Relaxed point defects in RbLiHg2Se2S2Ba2F2 (C2/m)

Each is one defect in a periodic cell, named by the atoms that it adds and removes. Nearby atoms may have rearranged, and its site needn't be the most stable one. Unless it was free, the lattice is the bulk crystal's, which may come from another functional.

One F vacancy (Ba16F15Hg16Li8Rb8S16Se16, charge +1), loosely relaxed in r2SCAN+rVV10:
95
Lattice="12.0474 0 -0.0776 5.82 0 12.0136 2.91 -16.0889 6.0068" pbc="T T T"
Se 7.491 -1.904 1.401
Se 1.442 -1.943 1.475
Rb 10.496 -0.008 1.459
Hg 11.986 -3.436 2.932
F 5.972 -7.97 2.973
Hg 6.024 -3.373 2.962
F 2.944 -8.09 3.148
Ba 13.362 -9.745 4.329
Ba 10.468 -6.523 4.443
Ba 4.464 -6.382 4.407
Rb 7.49 -0.005 4.437
Rb 13.514 0 4.396
S 10.358 -11.011 4.538
Ba 7.415 -9.567 4.463
S 7.387 -5.077 4.546
S 13.415 -5.114 4.544
Se 4.483 -1.935 4.515
Se 10.508 -1.938 4.48
S 4.331 -10.97 4.599
Hg 5.926 -12.693 5.941
Li 14.951 -12.646 5.935
F 12.101 -8.075 5.946
Li 11.94 -3.438 5.948
Li 8.933 -12.652 5.966
Hg 11.938 -12.693 5.983
F 5.771 -8.076 5.983
F 8.936 -8.016 5.965
Hg 2.911 -3.394 6.005
Li 5.926 -3.44 5.988
Hg 8.933 -3.4 5.967
S 13.542 -10.975 7.328
Se 10.378 -14.167 7.439
S 7.513 -11.011 7.389
S 4.458 -5.114 7.384
S 10.485 -5.076 7.383
Se 13.385 -1.934 7.416
Rb 7.36 -16.084 7.522
Se 4.365 -14.13 7.477
Ba 10.458 -9.568 7.466
Ba 7.404 -6.523 7.486
Ba 13.405 -6.381 7.523
Se 7.359 -1.935 7.452
Rb 10.378 -0.005 7.493
Ba 4.509 -9.746 7.598
F 14.926 -8.09 8.778
Hg 14.859 -12.698 8.942
Hg 8.905 -12.661 8.993
F 8.889 -8.084 8.981
F 5.883 -8.045 9
F 11.899 -7.97 8.957
Hg 5.886 -3.435 9.001
Hg 11.848 -3.375 8.972
Ba 13.353 -9.577 10.414
Ba 16.374 -6.519 10.394
Se 7.399 -14.161 10.524
Se 13.392 -14.176 10.491
S 16.294 -11.025 10.525
Ba 7.362 -9.591 10.512
Ba 10.329 -6.497 10.483
S 13.28 -5.063 10.54
Se 10.379 -1.905 10.529
Se 16.426 -1.945 10.455
Rb 7.372 -0.01 10.472
S 10.291 -10.995 10.565
S 7.259 -5.102 10.583
F 14.855 -8.018 11.903
Hg 5.824 -12.703 12.012
Li 8.846 -12.654 11.993
Hg 11.846 -12.66 11.97
Li 14.844 -12.656 11.952
F 5.822 -8.074 12.009
F 11.846 -8.079 11.97
F 8.837 -8.017 12.038
Li 5.821 -3.459 12.011
Hg 8.814 -3.415 11.985
Li 11.845 -3.426 11.973
Hg 14.876 -3.416 11.962
Se 10.298 -14.175 13.449
Se 16.293 -14.16 13.419
S 7.398 -11.027 13.418
S 13.402 -10.995 13.375
Ba 16.331 -9.589 13.43
S 10.413 -5.063 13.402
S 16.433 -5.102 13.359
Rb 7.267 -16.087 13.542
Ba 10.337 -9.576 13.527
Ba 7.317 -6.519 13.547
Ba 13.364 -6.498 13.458
Hg 14.784 -12.663 14.949
F 17.808 -8.044 14.942
Hg 8.841 -12.698 15.01
F 14.803 -8.084 14.961
Rb 16.329 -16.084 16.422
Se 13.312 -14.169 16.505
Se 19.326 -14.13 16.472
